Relaxed structures from a DFT study of one CO2 molecule in hydrogenated amorphous silicon carbonitride (SiCN:H) with 39% H (modelled as Si36N22C28H54)

They can include metastable forms, forms that only their symmetry keeps from distorting, and reference structures, such as a clean host or a free molecule. Many lattices were held, and may come from another functional. Learned potentials proposed many of the starting structures, and made any amorphous part.

A cell of the film with one added CO2 (29 C, 54 H, 22 N, 2 O and 36 Si atoms), relaxed in r2SCAN+rVV10:
143
Lattice="11.5693 0.2679 -0.4327 0.2692 11.4984 0.0281 -0.4302 0.0328 11.6362" pbc="T T T"
C 7.871 11.115 0.101
Si 8.814 1.031 0.301
H 8.264 3.445 0.266
C 5.351 6.904 0.282
N 4.955 3.017 0.378
H 0.392 3.491 0.553
H 0.52 5.373 0.663
H 11.405 8.492 0.711
H 3.557 9.764 0.684
C 0.18 2.446 0.763
Si 3.409 3.707 0.932
C 8.011 2.639 0.974
H 6.14 6.864 1.041
H 11.014 2.738 1.131
Si 3.66 6.817 1.06
C 0.721 8.873 1.113
H 4.775 10.851 1.066
C 5.044 0.285 1.225
Si 1.761 1.539 1.176
Si 0.342 10.704 1.181
C 10.165 0.331 1.541
Si 6.27 3.115 1.542
Si 6.973 11.058 1.801
N 1.779 11.449 1.829
H 10.71 1.222 1.881
H 8.577 2.892 1.889
H 6.417 4.547 1.922
C 3.353 5.225 1.949
C 2.897 2.435 2.259
H 4.058 8.942 2.291
H 11.555 6.89 2.42
H 4.273 5.08 2.544
C 3.462 8.04 2.476
Si 4.306 1.275 2.592
Si 1.648 8.459 2.694
N 6.272 9.805 2.835
N 7.782 0.392 2.95
N 5.714 2.24 2.962
H 6.869 9.021 3.105
Si 9.678 11.29 3.212
H 9.628 9.801 3.278
Si 2.111 5.49 3.42
C 0.907 6.906 3.372
Si 2.111 11.341 3.509
H 5.627 6.763 3.649
N 1.456 9.785 3.808
Si 2.079 2.666 3.897
N 1.133 4.118 3.903
C 3.913 11.595 3.925
Si 6.867 1.451 3.983
Si 4.293 7.326 4.027
N 1.031 1.27 4.126
Si 5.335 10.387 4.233
H 7.322 3.626 4.25
H 0.641 7.04 4.431
N 7.721 2.773 4.642
N 3.334 5.92 4.639
H 10.762 5.729 4.684
H 1.196 9.494 4.737
N 10.53 11.736 4.78
Si 11.368 1.589 4.89
N 10.495 3.095 4.911
H 5.441 4.414 4.955
C 5.904 0.388 5.155
Si -0.022 4.224 5.243
H 9.53 8.662 5.229
C 4.737 8.807 5.159
C 3.22 2.777 5.433
Si 4.155 1.068 5.458
Si 4.061 4.536 5.49
H 8.565 5.596 5.518
H 3.854 9.104 5.744
Si 8.951 3.137 5.779
H 5.494 8.467 5.884
H 8.334 9.758 5.941
H 6.506 0.225 6.057
C 9.332 9.324 6.078
H 1.524 10.156 6.226
Si 10.652 10.638 6.219
C 8.631 4.886 6.349
H 0.792 8.53 6.299
N 0.937 4.216 6.69
N 0.731 1.449 6.791
H 1.502 5.06 6.815
C 0.789 9.531 6.754
N 3.803 0.284 6.943
Si 1.9 2.779 6.867
H 7.662 4.896 6.864
H 9.396 5.248 7.046
H 9.315 8.707 6.983
H 4.494 10.853 6.998
N 8.521 2.11 7.167
N 4.076 4.931 7.171
H 7.552 2.435 7.297
H 4.292 5.887 7.439
H 5.485 2.849 7.903
C 10.625 11.509 7.909
H 7.181 11.012 7.954
Si 0.328 0.843 8.345
H 2.881 8.645 8.303
Si 8.806 0.936 8.413
Si 4.332 3.697 8.352
O 6.351 6.878 8.45
Si 1.662 9.504 8.403
Si 3.29 0.774 8.494
C 2.815 2.612 8.477
H 0.576 5.978 8.742
N 7.749 11.345 8.729
C 2.045 11.264 8.889
H 11.073 4.991 8.953
C 7.067 6.377 9.228
H 9.263 8.642 9.151
H 5.573 1.106 9.319
H 10.79 6.708 9.342
Si 10.902 10.36 9.431
N 0.187 2.171 9.522
H 4.726 4.342 9.624
C -0.01 5.678 9.615
N 0.609 8.887 9.669
C 4.664 0.7 9.771
H 6.649 9.299 9.87
Si 1.783 2.698 10.047
O 7.788 5.877 9.999
C 9.395 9.373 9.964
H 5.16 11.14 10.002
H 8.52 2.676 10.079
Si 7.771 10.251 10.114
C 8.993 1.685 10.169
Si 10.794 1.839 10.434
H 3.567 9.46 10.628
Si 1.903 11.268 10.719
H 9.657 8.789 10.853
N 1.999 4.076 11.111
Si 1.031 5.525 11.139
C 0.04 11.293 11.083
H 6.346 0.201 11.234
H 5.054 6.087 11.238
Si 1.358 8.52 11.23
C 2.308 1.38 11.252
H 5.044 7.862 11.345
C 2.75 9.726 11.309
Si 4.144 1.4 11.431
N 1.99 6.931 11.437

A cell of the film with one added CO2 (29 C, 54 H, 22 N, 2 O and 36 Si atoms), relaxed in r2SCAN+rVV10:
143
Lattice="11.5693 0.2679 -0.4327 0.2692 11.4984 0.0281 -0.4302 0.0328 11.6362" pbc="T T T"
C 8.941 6.275 -0.044
C 7.858 11.097 0.097
H 8.24 3.414 0.237
Si 8.801 1.013 0.295
C 5.366 6.921 0.324
N 4.943 3.021 0.375
H 0.384 3.492 0.545
H 0.438 5.406 0.524
H 11.404 8.489 0.718
H 3.548 9.775 0.692
C 0.168 2.448 0.759
Si 3.395 3.708 0.93
C 7.996 2.624 0.964
O 9.094 6.861 0.957
H 11.003 2.74 1.131
Si 3.659 6.817 1.067
H 6.123 6.869 1.114
C 0.718 8.87 1.115
H 4.77 10.853 1.061
C 5.038 0.288 1.222
Si 1.749 1.539 1.174
Si 0.336 10.7 1.181
C 10.153 0.322 1.537
Si 6.259 3.111 1.537
Si 6.964 11.054 1.799
N 1.771 11.45 1.828
H 10.693 1.217 1.875
H 8.57 2.89 1.87
H 6.423 4.546 1.908
C 3.343 5.223 1.95
C 2.887 2.434 2.256
H 4.049 8.941 2.295
H 11.543 6.893 2.408
H 4.258 5.069 2.549
C 3.452 8.04 2.481
Si 4.296 1.275 2.59
Si 1.639 8.457 2.698
N 6.263 9.804 2.833
N 7.773 0.393 2.947
N 5.703 2.244 2.96
H 6.853 9.012 3.092
Si 9.667 11.282 3.211
H 9.611 9.794 3.278
Si 2.096 5.49 3.418
C 0.892 6.903 3.368
Si 2.101 11.34 3.508
H 5.614 6.759 3.652
N 1.446 9.784 3.808
Si 2.068 2.664 3.894
N 1.119 4.114 3.894
C 3.905 11.594 3.922
Si 6.858 1.454 3.981
Si 4.281 7.325 4.029
N 1.022 1.268 4.124
Si 5.327 10.387 4.231
H 7.305 3.632 4.261
H 0.62 7.033 4.425
N 7.706 2.778 4.647
N 3.318 5.92 4.638
H 10.741 5.718 4.668
H 1.133 9.507 4.726
N 10.526 11.723 4.778
Si 11.358 1.581 4.887
N 10.479 3.082 4.9
H 5.428 4.419 4.972
C 5.895 0.389 5.151
Si -0.042 4.214 5.23
H 9.527 8.639 5.248
C 4.731 8.807 5.159
C 3.209 2.777 5.429
Si 4.147 1.07 5.454
Si 4.043 4.539 5.493
H 8.561 5.593 5.577
Si 8.941 3.128 5.783
H 3.852 9.105 5.751
H 5.495 8.469 5.877
H 8.331 9.762 5.914
H 6.499 0.229 6.052
C 9.321 9.32 6.08
H 1.523 10.123 6.217
Si 10.646 10.627 6.219
H 0.78 8.505 6.32
C 8.665 4.869 6.391
N 0.917 4.205 6.675
N 0.722 1.442 6.787
H 1.466 5.054 6.816
C 0.782 9.515 6.757
N 3.8 0.292 6.944
Si 1.888 2.776 6.861
H 7.741 4.893 6.982
H 9.482 5.203 7.042
H 9.279 8.724 6.998
H 4.5 10.866 7.004
N 8.508 2.083 7.159
N 4.043 4.944 7.172
H 7.545 2.421 7.298
H 4.172 5.917 7.435
C 10.62 11.499 7.908
H 5.481 2.906 7.962
H 7.18 10.984 7.951
Si 0.318 0.839 8.342
H 2.88 8.649 8.305
Si 8.796 0.917 8.409
Si 4.301 3.732 8.377
Si 1.659 9.506 8.404
Si 3.282 0.783 8.493
C 2.798 2.618 8.476
H 11.293 5.033 8.698
H 0.803 6.106 8.691
N 7.744 11.319 8.727
C 2.04 11.267 8.888
H 10.894 6.712 9.146
H 9.282 8.591 9.213
H 5.564 1.117 9.317
Si 10.899 10.356 9.433
N 0.171 2.17 9.518
C 0.139 5.72 9.469
H 4.633 4.402 9.649
N 0.612 8.889 9.674
C 4.657 0.707 9.767
H 6.657 9.261 9.86
Si 1.767 2.696 10.044
C 9.402 9.366 9.986
H 5.155 11.146 9.995
H 8.5 2.658 10.07
Si 7.767 10.228 10.113
C 8.98 1.67 10.165
Si 10.78 1.836 10.431
O 8.359 5.726 10.59
H 3.568 9.465 10.639
Si 1.896 11.269 10.718
H 9.676 8.841 10.907
N 1.984 4.077 11.108
Si 1.042 5.54 11.074
C 0.034 11.293 11.083
Si 1.358 8.523 11.236
C 2.297 1.383 11.25
H 5.105 6.13 11.256
C 2.747 9.732 11.314
H 6.602 11.68 11.256
Si 4.135 1.403 11.428
N 1.996 6.933 11.439
H 5.074 7.898 11.423

A cell of the film with one added CO2 (29 C, 54 H, 22 N, 2 O and 36 Si atoms), relaxed in r2SCAN+rVV10:
143
Lattice="11.5693 0.2679 -0.4327 0.2692 11.4984 0.0281 -0.4302 0.0328 11.6362" pbc="T T T"
C 7.864 11.089 0.1
Si 8.805 1.008 0.298
H 8.262 3.419 0.268
C 5.375 6.926 0.338
N 4.952 3.017 0.383
H 0.385 3.491 0.553
H 0.476 5.395 0.576
H 11.412 8.485 0.704
H 3.555 9.771 0.694
C 0.174 2.446 0.766
Si 3.405 3.705 0.937
C 8.002 2.614 0.973
H 11.008 2.741 1.135
Si 3.667 6.816 1.073
H 6.128 6.888 1.133
C 0.725 8.869 1.113
H 4.777 10.848 1.064
C 5.045 0.283 1.227
Si 1.755 1.537 1.179
Si 0.341 10.699 1.182
C 10.159 0.318 1.539
Si 6.269 3.102 1.546
O 9.416 5.488 1.776
Si 6.97 11.046 1.805
N 1.776 11.446 1.832
H 10.698 1.216 1.874
H 8.572 2.864 1.886
H 6.43 4.537 1.927
C 3.353 5.222 1.956
C 2.894 2.43 2.261
H 4.056 8.939 2.301
H 11.58 6.871 2.353
C 8.889 6.278 2.456
C 3.457 8.039 2.486
Si 4.301 1.268 2.595
H 4.269 5.071 2.555
Si 1.645 8.457 2.697
N 6.27 9.798 2.841
N 7.781 0.385 2.952
N 5.708 2.236 2.968
O 8.37 7.078 3.135
H 6.863 9.008 3.104
Si 9.676 11.279 3.214
H 9.627 9.792 3.282
Si 2.105 5.486 3.421
C 0.898 6.897 3.355
Si 2.106 11.337 3.512
H 5.609 6.748 3.662
N 1.447 9.781 3.81
Si 2.075 2.661 3.898
N 1.127 4.112 3.897
C 3.909 11.589 3.928
Si 6.865 1.446 3.984
Si 4.283 7.323 4.036
N 1.028 1.265 4.129
Si 5.333 10.382 4.236
H 7.247 3.623 4.321
H 0.582 7.021 4.401
N 7.713 2.775 4.643
N 3.317 5.919 4.647
H 10.746 5.715 4.667
H 1.163 9.496 4.735
N 10.53 11.725 4.782
Si 11.364 1.58 4.891
N 10.485 3.083 4.903
H 5.43 4.421 4.968
C 5.901 0.383 5.156
Si -0.033 4.21 5.231
H 9.526 8.646 5.238
C 4.737 8.803 5.166
C 3.214 2.776 5.434
Si 4.152 1.066 5.458
Si 4.046 4.538 5.497
H 8.551 5.597 5.546
Si 8.945 3.131 5.78
H 3.862 9.101 5.763
H 5.505 8.463 5.878
H 8.337 9.757 5.931
H 6.503 0.223 6.058
C 9.331 9.317 6.08
H 1.528 10.14 6.224
Si 10.652 10.627 6.221
H 0.794 8.516 6.311
C 8.649 4.878 6.367
N 0.922 4.209 6.679
N 0.725 1.445 6.793
H 1.475 5.058 6.81
C 0.791 9.522 6.757
N 3.806 0.29 6.949
Si 1.892 2.777 6.867
H 7.713 4.901 6.939
H 9.452 5.228 7.027
H 9.302 8.71 6.992
H 4.505 10.864 7.01
N 8.523 2.1 7.17
N 4.056 4.943 7.175
H 7.561 2.44 7.315
H 4.165 5.917 7.439
C 10.627 11.5 7.91
H 5.487 2.905 7.967
H 7.185 10.995 7.952
Si 0.324 0.839 8.348
H 2.886 8.648 8.305
Si 8.805 0.922 8.413
Si 4.307 3.731 8.382
Si 1.665 9.506 8.406
Si 3.289 0.783 8.498
C 2.804 2.618 8.48
H 0.746 6.077 8.714
N 7.749 11.329 8.729
H 11.255 5.011 8.771
C 2.046 11.266 8.891
H 10.864 6.694 9.215
H 9.273 8.615 9.175
H 5.571 1.117 9.322
Si 10.904 10.353 9.435
N 0.179 2.168 9.525
C 0.106 5.703 9.519
H 4.639 4.402 9.654
N 0.618 8.886 9.674
C 4.664 0.707 9.772
H 6.655 9.273 9.849
C 9.402 9.363 9.973
H 5.16 11.146 9.997
Si 1.776 2.696 10.052
H 8.505 2.654 10.08
Si 7.77 10.229 10.11
C 8.987 1.668 10.17
Si 10.788 1.835 10.438
H 3.577 9.465 10.64
Si 1.903 11.268 10.721
H 9.665 8.798 10.873
N 1.997 4.073 11.115
Si 1.049 5.533 11.104
C 0.041 11.29 11.085
Si 1.368 8.52 11.234
C 2.305 1.38 11.256
H 5.129 6.131 11.28
C 2.755 9.73 11.315
H 6.606 11.672 11.263
Si 4.143 1.4 11.434
N 2.008 6.932 11.441
H 5.081 7.899 11.429

A cell of the film with one added CO2 (29 C, 54 H, 22 N, 2 O and 36 Si atoms), relaxed in r2SCAN+rVV10:
143
Lattice="11.5693 0.2679 -0.4327 0.2692 11.4984 0.0281 -0.4302 0.0328 11.6362" pbc="T T T"
C 8.996 6.25 0.009
C 7.866 11.088 0.124
Si 8.81 1.003 0.323
H 8.246 3.404 0.266
N 4.952 3.009 0.404
C 5.375 6.911 0.351
H 0.392 3.481 0.577
H 0.447 5.396 0.559
H 11.413 8.476 0.744
H 3.556 9.763 0.719
C 0.177 2.437 0.79
C 8.004 2.613 0.993
Si 3.405 3.696 0.959
O 9.138 6.836 1.012
Si 3.669 6.806 1.094
H 6.134 6.852 1.14
C 0.727 8.859 1.141
H 4.778 10.841 1.089
Si 1.758 1.527 1.202
H 11.012 2.727 1.161
Si 0.344 10.689 1.208
C 5.046 0.276 1.25
C 10.162 0.31 1.565
Si 6.267 3.099 1.568
Si 6.972 11.042 1.827
H 10.703 1.205 1.904
H 8.58 2.88 1.899
H 6.43 4.533 1.94
N 1.779 11.438 1.856
C 3.353 5.213 1.978
C 2.896 2.422 2.284
H 4.058 8.93 2.323
H 11.551 6.883 2.437
C 3.462 8.029 2.508
Si 4.304 1.263 2.619
H 4.268 5.059 2.577
Si 1.648 8.446 2.725
N 6.27 9.792 2.861
N 7.782 0.38 2.974
N 5.712 2.231 2.99
H 6.862 9.001 3.121
Si 9.676 11.271 3.239
H 9.621 9.783 3.308
Si 2.105 5.479 3.445
C 0.902 6.892 3.395
Si 2.11 11.329 3.536
H 5.623 6.747 3.683
N 1.454 9.773 3.836
Si 2.077 2.653 3.922
N 1.129 4.103 3.921
Si 6.866 1.441 4.009
C 3.913 11.583 3.951
Si 4.29 7.314 4.058
N 1.03 1.257 4.152
H 7.31 3.617 4.29
Si 5.335 10.375 4.259
H 0.631 7.023 4.452
N 7.716 2.763 4.672
H 10.752 5.709 4.694
N 3.327 5.908 4.666
H 1.161 9.491 4.758
N 10.532 11.715 4.807
Si 11.366 1.572 4.915
N 10.488 3.074 4.929
H 5.438 4.406 4.995
C 5.904 0.376 5.179
C 4.739 8.795 5.188
Si -0.032 4.205 5.258
H 9.538 8.626 5.278
Si 4.155 1.058 5.482
C 3.218 2.766 5.458
Si 4.053 4.527 5.519
H 8.567 5.582 5.571
Si 8.948 3.122 5.809
H 3.861 9.093 5.78
H 5.504 8.457 5.905
H 8.34 9.749 5.944
H 6.507 0.216 6.081
C 9.331 9.309 6.109
H 1.53 10.128 6.249
Si 10.654 10.619 6.247
H 0.794 8.506 6.337
C 8.657 4.867 6.396
N 0.928 4.197 6.702
N 0.729 1.434 6.816
H 1.481 5.045 6.835
C 0.792 9.511 6.783
Si 1.897 2.766 6.89
N 3.808 0.281 6.973
H 7.718 4.894 6.964
H 9.291 8.714 7.028
H 4.507 10.854 7.033
H 9.456 5.216 7.06
N 8.522 2.087 7.194
N 4.057 4.933 7.199
H 7.564 2.438 7.346
H 4.178 5.906 7.462
C 10.628 11.491 7.935
H 5.491 2.894 7.992
H 7.184 10.985 7.979
H 2.886 8.637 8.332
Si 0.326 0.83 8.371
Si 8.805 0.913 8.438
Si 4.311 3.721 8.405
Si 1.666 9.496 8.431
Si 3.291 0.772 8.521
C 2.808 2.608 8.504
H 0.798 6.068 8.716
H 11.28 5.014 8.755
N 7.753 11.315 8.754
C 2.048 11.256 8.916
H 10.901 6.702 9.184
H 9.289 8.582 9.24
H 5.573 1.107 9.346
N 0.181 2.159 9.549
C 0.138 5.702 9.508
Si 10.906 10.346 9.46
H 4.641 4.393 9.678
N 0.619 8.878 9.701
C 4.666 0.696 9.796
H 6.663 9.256 9.883
C 9.408 9.357 10.013
H 5.163 11.136 10.023
Si 1.777 2.686 10.073
H 8.513 2.651 10.101
Si 7.774 10.221 10.138
C 8.989 1.662 10.194
Si 10.79 1.826 10.461
O 8.423 5.7 10.643
H 3.576 9.454 10.665
Si 1.905 11.258 10.746
H 9.681 8.833 10.935
N 1.993 4.065 11.139
Si 1.051 5.528 11.108
C 0.042 11.282 11.111
C 2.307 1.371 11.279
H 5.112 6.122 11.28
Si 1.367 8.512 11.263
C 2.755 9.721 11.341
H 6.611 11.672 11.284
Si 4.144 1.391 11.457
N 2.006 6.922 11.467
H 5.086 7.89 11.454

A cell of the film with one added CO2 (29 C, 54 H, 22 N, 2 O and 36 Si atoms), relaxed in r2SCAN+rVV10:
143
Lattice="11.5693 0.2679 -0.4327 0.2692 11.4984 0.0281 -0.4302 0.0328 11.6362" pbc="T T T"
C 7.869 11.086 0.105
H 8.254 3.428 0.231
Si 8.801 1.013 0.281
C 5.368 6.939 0.34
N 4.947 3.035 0.367
H 0.375 3.495 0.516
H 0.426 5.417 0.466
C 0.167 2.451 0.737
H 11.398 8.502 0.678
H 3.556 9.79 0.69
C 8 2.629 0.947
Si 3.398 3.721 0.919
H 4.783 10.868 1.048
H 11.005 2.744 1.111
Si 3.66 6.828 1.069
H 6.129 6.876 1.125
C 0.715 8.88 1.094
C 5.049 0.303 1.211
Si 1.753 1.549 1.155
Si 0.337 10.709 1.165
C 10.155 0.328 1.527
Si 6.266 3.125 1.526
Si 6.97 11.066 1.804
N 1.774 11.459 1.808
H 10.694 1.225 1.865
H 8.577 2.886 1.855
H 6.43 4.556 1.903
C 3.335 5.233 1.947
C 2.887 2.446 2.239
H 4.021 8.958 2.294
H 11.522 6.898 2.372
C 3.424 8.055 2.471
Si 4.3 1.292 2.575
H 4.245 5.076 2.555
Si 1.617 8.466 2.683
N 6.26 9.819 2.84
N 7.779 0.413 2.953
N 5.708 2.26 2.952
H 6.838 9.019 3.102
Si 9.67 11.287 3.203
C 0.863 6.909 3.344
H 9.596 9.799 3.261
Si 2.072 5.497 3.402
Si 2.103 11.349 3.486
H 5.55 6.774 3.633
N 1.433 9.799 3.789
C 3.634 0.117 3.876
Si 2.066 2.673 3.876
N 1.102 4.114 3.87
Si 6.856 1.477 3.983
Si 4.234 7.344 4.022
N 1.028 1.273 4.107
H 7.373 3.668 4.224
Si 5.313 10.407 4.222
H 0.579 7.032 4.399
H 10.711 5.695 4.628
N 3.275 5.937 4.636
N 7.691 2.808 4.671
H 1.09 9.54 4.701
N 10.55 11.707 4.763
Si 11.369 1.571 4.87
N 10.472 3.056 4.876
H 5.405 4.455 4.944
C 5.889 0.406 5.146
C 4.613 8.857 5.139
Si -0.061 4.198 5.203
H 9.598 8.648 5.21
O 7.393 7.141 5.255
Si 4.139 1.088 5.44
C 3.201 2.795 5.415
Si 4.022 4.562 5.478
H 3.656 9.201 5.562
Si 8.955 3.061 5.802
H 9.047 5.567 6.014
H 5.224 8.574 6.006
H 8.404 9.71 5.974
H 6.483 0.236 6.052
C 9.412 9.29 6.075
H 1.582 10.138 6.21
Si 10.697 10.626 6.208
H 0.844 8.521 6.297
C 7.177 7.253 6.397
N 0.893 4.2 6.651
C 8.832 4.708 6.65
C 0.839 9.527 6.741
N 0.722 1.44 6.776
Si 1.88 2.782 6.846
H 1.429 5.059 6.792
N 3.783 0.307 6.925
H 9.446 8.668 6.977
H 4.449 10.865 6.974
N 8.463 1.923 7.077
H 7.465 2.173 7.122
H 7.828 4.805 7.08
N 4.041 4.967 7.157
H 4.111 5.942 7.432
H 9.547 4.716 7.481
O 6.941 7.383 7.536
H 5.473 2.926 7.924
C 10.643 11.48 7.902
H 7.191 10.903 7.964
Si 0.329 0.836 8.335
H 2.918 8.662 8.311
Si 8.791 0.857 8.397
Si 4.298 3.749 8.357
Si 1.692 9.513 8.4
Si 3.291 0.8 8.481
C 2.796 2.633 8.459
H 0.9 6.171 8.674
N 7.749 11.259 8.736
C 2.057 11.275 8.883
H -0.132 4.773 9.031
H 10.933 6.685 9.064
H 9.268 8.616 9.148
H 5.579 1.144 9.304
C 0.216 5.737 9.412
Si 10.917 10.341 9.425
N 0.174 2.173 9.504
H 4.637 4.409 9.633
N 0.639 8.889 9.661
C 4.672 0.73 9.751
H 6.669 9.222 9.915
H 8.482 2.631 10.033
Si 1.771 2.705 10.032
C 9.422 9.338 9.966
H 5.172 11.169 9.971
C 8.977 1.653 10.138
Si 7.782 10.185 10.137
Si 10.779 1.833 10.412
H 3.583 9.476 10.64
Si 1.906 11.277 10.711
H 9.703 8.741 10.839
Si 1.059 5.553 11.049
N 1.992 4.085 11.095
C 0.04 11.294 11.068
C 2.307 1.393 11.236
Si 1.375 8.53 11.228
H 6.608 11.646 11.249
H 5.111 6.156 11.264
C 2.759 9.743 11.312
Si 4.146 1.418 11.416
N 2.009 6.942 11.433
H 5.078 7.92 11.447

A cell of the film with one added CO2 (29 C, 54 H, 22 N, 2 O and 36 Si atoms), relaxed in r2SCAN+rVV10:
143
Lattice="11.5693 0.2679 -0.4327 0.2692 11.4984 0.0281 -0.4302 0.0328 11.6362" pbc="T T T"
H 5.504 7.91 -0.14
C 7.855 11.095 0.132
Si 8.788 1.023 0.307
H 8.238 3.437 0.252
N 4.934 3.049 0.394
C 5.361 6.955 0.378
H 0.362 3.506 0.541
H 0.409 5.431 0.478
H 11.389 8.512 0.712
H 3.547 9.804 0.72
C 0.153 2.462 0.763
Si 3.385 3.734 0.948
C 7.987 2.64 0.971
H 10.992 2.756 1.137
Si 3.651 6.84 1.104
C 0.704 8.891 1.126
H 4.772 10.885 1.078
C 5.037 0.321 1.239
Si 1.74 1.561 1.183
H 6.122 6.881 1.161
Si 0.325 10.72 1.195
C 10.141 0.339 1.554
Si 6.254 3.139 1.553
Si 6.958 11.086 1.832
N 1.762 11.471 1.837
H 10.678 1.237 1.892
H 8.568 2.9 1.875
H 6.424 4.569 1.93
C 3.326 5.245 1.978
C 2.875 2.459 2.267
H 4.007 8.974 2.328
H 11.508 6.911 2.41
C 3.415 8.068 2.506
Si 4.29 1.309 2.604
H 4.233 5.083 2.588
Si 1.605 8.479 2.716
N 6.247 9.838 2.866
N 7.765 0.434 2.981
N 5.698 2.277 2.981
H 6.814 9.02 3.091
Si 9.654 11.3 3.23
H 9.571 9.811 3.284
Si 2.061 5.51 3.432
C 0.852 6.922 3.378
Si 2.092 11.363 3.516
H 5.538 6.81 3.675
N 1.424 9.812 3.821
C 3.623 0.133 3.904
Si 2.053 2.686 3.904
N 1.091 4.126 3.898
Si 6.846 1.499 4.016
O 8.162 6.691 4.008
N 1.014 1.285 4.135
Si 4.212 7.371 4.069
H 7.433 3.677 4.194
Si 5.303 10.424 4.253
H 0.571 7.043 4.435
N 7.681 2.833 4.709
H 10.7 5.704 4.653
N 3.268 5.952 4.665
H 1.074 9.557 4.731
N 10.534 11.712 4.791
Si 11.354 1.578 4.897
N 10.458 3.065 4.901
H 5.392 4.463 4.966
C 7.551 6.833 4.996
C 5.878 0.425 5.176
Si -0.074 4.208 5.231
H 9.607 8.649 5.22
C 4.614 8.878 5.178
C 3.187 2.807 5.443
Si 4.126 1.103 5.469
Si 4.012 4.573 5.509
H 3.674 9.226 5.631
Si 8.949 3.071 5.842
H 8.369 9.698 5.941
O 6.961 6.984 5.994
H 5.266 8.568 6.005
H 6.469 0.25 6.082
C 9.376 9.287 6.081
H 9.222 5.575 6.229
H 1.551 10.142 6.24
Si 10.667 10.623 6.236
H 0.823 8.521 6.328
N 0.878 4.207 6.68
N 0.707 1.446 6.803
C 8.889 4.684 6.764
H 1.415 5.065 6.825
C 0.811 9.527 6.773
Si 1.864 2.79 6.874
N 3.769 0.317 6.951
H 9.369 8.659 6.979
H 4.433 10.874 6.997
N 8.44 1.915 7.095
H 7.442 2.163 7.135
H 7.886 4.857 7.167
N 4.024 4.971 7.189
H 4.207 5.936 7.449
H 9.568 4.564 7.618
H 5.458 2.916 7.948
C 10.625 11.483 7.929
H 7.179 10.906 7.991
H 2.899 8.667 8.337
Si 0.313 0.841 8.361
Si 8.774 0.862 8.424
Si 4.288 3.747 8.38
Si 1.673 9.518 8.428
Si 3.275 0.807 8.508
C 2.781 2.64 8.486
H 0.927 6.19 8.7
N 7.734 11.263 8.765
C 2.042 11.281 8.91
H -0.112 4.794 9.037
H 10.947 6.704 9.066
H 9.266 8.621 9.182
H 5.564 1.149 9.33
C 0.232 5.756 9.426
N 0.159 2.18 9.53
Si 10.904 10.35 9.456
H 4.638 4.403 9.656
N 0.626 8.897 9.695
C 4.656 0.739 9.779
H 6.66 9.221 9.938
C 9.411 9.346 10
H 5.154 11.178 10.004
H 8.467 2.64 10.058
Si 1.757 2.715 10.059
C 8.963 1.662 10.163
Si 7.77 10.191 10.166
Si 10.765 1.843 10.439
H 3.57 9.487 10.669
Si 1.893 11.287 10.739
H 9.691 8.752 10.875
N 1.98 4.096 11.123
Si 1.053 5.567 11.071
C 0.027 11.304 11.097
C 2.293 1.403 11.263
H 5.101 6.181 11.292
Si 1.365 8.541 11.261
C 2.748 9.755 11.342
H 6.594 11.655 11.274
Si 4.132 1.432 11.442
N 2.001 6.954 11.468
